Relaxed structures: P63mc BeO(11-20) on F-43m ScPtSb(110)

3 cells of BeO(11-20) on 2 of ScPtSb(110), with [1-100] along [1-10]; the film is strained by −3.2% and −3.8% in the plane and +2.1% along its normal. The learned potential PET-MAD placed the film on the substrate, for up to three pairs of terminations. DFT then relaxed up to 6 Å on each side of the interface, with the rest of the substrate held and the rest of the film rigid, and the same atoms of each slab alone.

The interface (72 Be, 72 O, 20 Pt, 20 Sb and 20 Sc atoms), relaxed in r2SCAN+rVV10:
204
Lattice="4.482 0 0 0 12.6769 0 0 0 51.2" pbc="T T F"
Sb 2.244 6.236 6.739
Sb 2.244 12.575 6.739
Sc 2.244 3.084 7.019
Sc 2.244 9.422 7.019
Pt 0.001 1.497 7.102
Pt 0.001 7.836 7.102
Sb 0 3.183 9.171
Pt 2.238 4.739 9.168
Sc 0.001 6.318 9.152
Sb 0 9.521 9.171
Pt 2.238 11.078 9.168
Sc 0.001 12.657 9.152
Sb 2.241 0 11.404
Pt 0 1.585 11.404
Sc 2.241 3.169 11.404
Sb 2.241 6.338 11.404
Pt 0 7.923 11.404
Sc 2.241 9.508 11.404
Sc 0 0 13.645
Sb 0 3.169 13.645
Pt 2.241 4.754 13.645
Sc 0 6.338 13.645
Sb 0 9.508 13.645
Pt 2.241 11.092 13.645
Sb 2.241 0 15.886
Pt 0 1.585 15.886
Sc 2.241 3.169 15.886
Sb 2.241 6.338 15.886
Pt 0 7.923 15.886
Sc 2.241 9.508 15.886
Sc 0 0 18.127
Sb 0 3.169 18.127
Pt 2.241 4.754 18.127
Sc 0 6.338 18.127
Sb 0 9.508 18.127
Pt 2.241 11.092 18.127
Sb 2.241 0 20.368
Pt 0 1.585 20.368
Sc 2.241 3.169 20.368
Sb 2.241 6.338 20.368
Pt 0 7.923 20.368
Sc 2.241 9.508 20.368
Sb 0.011 3.172 22.603
Pt 2.244 4.769 22.607
Sc 4.474 6.333 22.606
Sb 4.479 9.509 22.604
Pt 2.246 11.106 22.605
Sc 0.016 12.671 22.604
Sb 2.309 0.066 24.828
Pt 0.064 1.558 24.82
Sc 2.29 3.194 24.846
Sb 2.19 6.4 24.834
Pt 4.435 7.895 24.824
Sc 2.21 9.527 24.843
Pt 2.192 4.795 26.887
Pt 2.313 11.125 26.873
Sb 0.045 3.13 27.083
Sb 4.467 9.473 27.086
Sc 0.207 0.044 27.177
Sc 4.299 6.39 27.187
O 1.321 0.545 29.308
O 3.256 6.88 29.302
Be 1.427 2.123 29.422
O 1.539 4.882 29.449
Be 3.153 8.464 29.409
O 3.043 11.228 29.445
O 2.871 2.631 29.522
Be 2.906 4.145 29.501
O 1.706 8.971 29.512
Be 1.675 10.486 29.493
Be 1.833 6.345 29.641
Be 2.739 0.008 29.654
Be 0.681 0.041 30.74
Be 0.773 4.27 30.743
O 3.752 4.779 30.75
Be 3.897 6.38 30.738
Be 3.808 10.609 30.739
O 0.829 11.117 30.748
O 3.657 0.564 30.798
Be 3.675 2.173 30.778
O 0.715 2.664 30.771
O 0.923 6.902 30.791
Be 0.904 8.512 30.77
O 3.862 9.002 30.765
O 1.459 0.548 32.119
Be 1.485 2.165 32.137
O 1.509 4.776 32.146
O 3.122 6.888 32.116
Be 3.094 8.505 32.133
Be 1.551 10.609 32.149
O 3.071 11.113 32.145
Be 2.988 0.041 32.18
O 3.01 2.67 32.179
Be 3.029 4.272 32.151
Be 1.592 6.381 32.176
O 1.569 9.007 32.174
Be 0.779 0.05 33.515
O 3.736 0.552 33.519
Be 3.757 2.163 33.519
O 0.797 2.661 33.522
Be 0.795 4.269 33.517
O 3.758 4.783 33.515
Be 3.802 6.39 33.514
O 0.845 6.891 33.517
Be 0.825 8.502 33.517
O 3.783 8.999 33.52
Be 3.786 10.607 33.516
O 0.824 11.12 33.514
Be 3.043 0.048 34.888
O 1.517 0.554 34.888
Be 1.542 2.16 34.888
O 3.063 2.667 34.888
Be 3.043 4.274 34.888
O 1.517 4.779 34.888
Be 1.542 6.386 34.888
O 3.063 6.893 34.888
Be 3.043 8.499 34.888
O 1.517 9.005 34.888
Be 1.542 10.611 34.888
O 3.063 11.118 34.888
Be 0.802 0.048 36.26
O 3.758 0.554 36.26
Be 3.783 2.16 36.26
O 0.822 2.667 36.26
Be 0.802 4.274 36.26
O 3.758 4.779 36.26
Be 3.783 6.386 36.26
O 0.822 6.893 36.26
Be 0.802 8.499 36.26
O 3.758 9.005 36.26
Be 3.783 10.611 36.26
O 0.822 11.118 36.26
Be 3.043 0.048 37.632
O 1.517 0.554 37.632
Be 1.542 2.16 37.632
O 3.063 2.667 37.632
Be 3.043 4.274 37.632
O 1.517 4.779 37.632
Be 1.542 6.386 37.632
O 3.063 6.893 37.632
Be 3.043 8.499 37.632
O 1.517 9.005 37.632
Be 1.542 10.611 37.632
O 3.063 11.118 37.632
Be 0.802 0.048 39.004
O 3.758 0.554 39.004
Be 3.783 2.16 39.004
O 0.822 2.667 39.004
Be 0.802 4.274 39.004
O 3.758 4.779 39.004
Be 3.783 6.386 39.004
O 0.822 6.893 39.004
Be 0.802 8.499 39.004
O 3.758 9.005 39.004
Be 3.783 10.611 39.004
O 0.822 11.118 39.004
Be 3.043 0.048 40.376
O 1.517 0.554 40.376
Be 1.542 2.16 40.376
O 3.063 2.667 40.376
Be 3.043 4.274 40.376
O 1.517 4.779 40.376
Be 1.542 6.386 40.376
O 3.063 6.893 40.376
Be 3.043 8.499 40.376
O 1.517 9.005 40.376
Be 1.542 10.611 40.376
O 3.063 11.118 40.376
Be 0.794 0.044 41.726
O 3.755 0.551 41.745
Be 3.788 2.156 41.726
O 0.826 2.665 41.744
Be 0.794 4.269 41.726
O 3.755 4.777 41.745
Be 3.788 6.382 41.726
O 0.826 6.891 41.744
Be 0.794 8.495 41.726
O 3.755 9.003 41.745
Be 3.788 10.607 41.726
O 0.826 11.117 41.744
Be 3.025 0.05 43.146
O 1.512 0.555 43.108
Be 1.556 2.162 43.146
O 3.069 2.668 43.107
Be 3.025 4.275 43.146
O 1.512 4.78 43.108
Be 1.556 6.388 43.146
O 3.069 6.894 43.107
Be 3.025 8.501 43.146
O 1.512 9.006 43.108
Be 1.556 10.613 43.146
O 3.069 11.119 43.107
Be 3.928 2.061 44.288
Be 0.655 4.174 44.29
Be 3.928 6.286 44.288
Be 0.655 8.399 44.29
Be 3.928 10.512 44.288
Be 0.655 12.625 44.29
O 3.757 0.572 44.477
O 0.826 2.684 44.479
O 3.757 4.797 44.477
O 0.826 6.91 44.479
O 3.757 9.023 44.477
O 0.826 11.136 44.479

The strained slab of P63mc BeO(11-20) alone (72 Be and 72 O atoms), relaxed in r2SCAN+rVV10:
144
Lattice="4.482 0 0 0 12.6769 0 0 0 28.8" pbc="T T F"
O 1.529 0.616 6.855
O 3.077 2.728 6.855
O 1.529 4.841 6.855
O 3.077 6.954 6.855
O 1.529 9.067 6.855
O 3.077 11.18 6.855
Be 1.696 2.104 7.035
Be 2.91 4.217 7.035
Be 1.696 6.33 7.035
Be 2.91 8.443 7.035
Be 1.696 10.556 7.035
Be 2.91 12.668 7.035
Be 0.798 0.096 8.183
O 3.765 0.598 8.225
Be 3.808 2.209 8.183
O 0.841 2.711 8.225
Be 0.798 4.322 8.183
O 3.765 4.824 8.225
Be 3.808 6.435 8.183
O 0.842 6.937 8.225
Be 0.798 8.548 8.183
O 3.765 9.05 8.225
Be 3.808 10.661 8.183
O 0.842 11.163 8.225
Be 3.049 0.092 9.612
O 1.525 0.596 9.596
Be 1.557 2.205 9.612
O 3.081 2.709 9.596
Be 3.049 4.317 9.612
O 1.525 4.822 9.596
Be 1.557 6.43 9.612
O 3.081 6.934 9.596
Be 3.049 8.543 9.612
O 1.525 9.047 9.596
Be 1.557 10.656 9.612
O 3.081 11.16 9.596
Be 0.812 0.093 10.966
O 3.771 0.598 10.971
Be 3.794 2.206 10.966
O 0.835 2.71 10.971
Be 0.812 4.319 10.966
O 3.771 4.823 10.971
Be 3.794 6.432 10.966
O 0.835 6.936 10.971
Be 0.812 8.545 10.966
O 3.771 9.049 10.971
Be 3.794 10.658 10.966
O 0.835 11.162 10.971
Be 3.055 0.092 12.339
O 1.529 0.598 12.339
Be 1.554 2.204 12.339
O 3.075 2.711 12.339
Be 3.055 4.318 12.339
O 1.529 4.823 12.339
Be 1.554 6.43 12.339
O 3.075 6.936 12.339
Be 3.055 8.543 12.339
O 1.529 9.049 12.339
Be 1.554 10.655 12.339
O 3.075 11.162 12.339
Be 0.814 0.092 13.711
O 3.77 0.598 13.711
Be 3.795 2.204 13.711
O 0.834 2.711 13.711
Be 0.814 4.318 13.711
O 3.77 4.823 13.711
Be 3.795 6.43 13.711
O 0.834 6.936 13.711
Be 0.814 8.543 13.711
O 3.77 9.049 13.711
Be 3.795 10.655 13.711
O 0.834 11.162 13.711
Be 3.055 0.092 15.083
O 1.529 0.598 15.083
Be 1.554 2.204 15.083
O 3.075 2.711 15.083
Be 3.055 4.318 15.083
O 1.529 4.823 15.083
Be 1.554 6.43 15.083
O 3.075 6.936 15.083
Be 3.055 8.543 15.083
O 1.529 9.049 15.083
Be 1.554 10.655 15.083
O 3.075 11.162 15.083
Be 0.814 0.092 16.455
O 3.77 0.598 16.455
Be 3.795 2.204 16.455
O 0.834 2.711 16.455
Be 0.814 4.318 16.455
O 3.77 4.823 16.455
Be 3.795 6.43 16.455
O 0.834 6.936 16.455
Be 0.814 8.543 16.455
O 3.77 9.049 16.455
Be 3.795 10.655 16.455
O 0.834 11.162 16.455
Be 3.055 0.092 17.827
O 1.529 0.598 17.827
Be 1.554 2.204 17.827
O 3.075 2.711 17.827
Be 3.055 4.318 17.827
O 1.529 4.823 17.827
Be 1.554 6.43 17.827
O 3.075 6.936 17.827
Be 3.055 8.543 17.827
O 1.529 9.049 17.827
Be 1.554 10.655 17.827
O 3.075 11.162 17.827
Be 0.807 0.088 19.177
O 3.767 0.595 19.195
Be 3.8 2.2 19.176
O 0.838 2.709 19.195
Be 0.807 4.313 19.177
O 3.767 4.821 19.195
Be 3.8 6.426 19.176
O 0.838 6.935 19.195
Be 0.807 8.539 19.177
O 3.767 9.047 19.195
Be 3.8 10.651 19.176
O 0.838 11.16 19.195
Be 3.038 0.093 20.597
O 1.525 0.599 20.559
Be 1.568 2.206 20.597
O 3.081 2.712 20.558
Be 3.038 4.319 20.597
O 1.525 4.824 20.559
Be 1.568 6.432 20.597
O 3.081 6.938 20.558
Be 3.038 8.545 20.597
O 1.525 9.05 20.559
Be 1.568 10.657 20.597
O 3.081 11.163 20.558
Be 3.941 2.105 21.739
Be 0.667 4.218 21.741
Be 3.941 6.33 21.739
Be 0.667 8.443 21.741
Be 3.941 10.556 21.739
Be 0.667 12.669 21.741
O 3.769 0.616 21.927
O 0.838 2.728 21.93
O 3.769 4.841 21.927
O 0.838 6.954 21.93
O 3.769 9.067 21.927
O 0.838 11.18 21.93
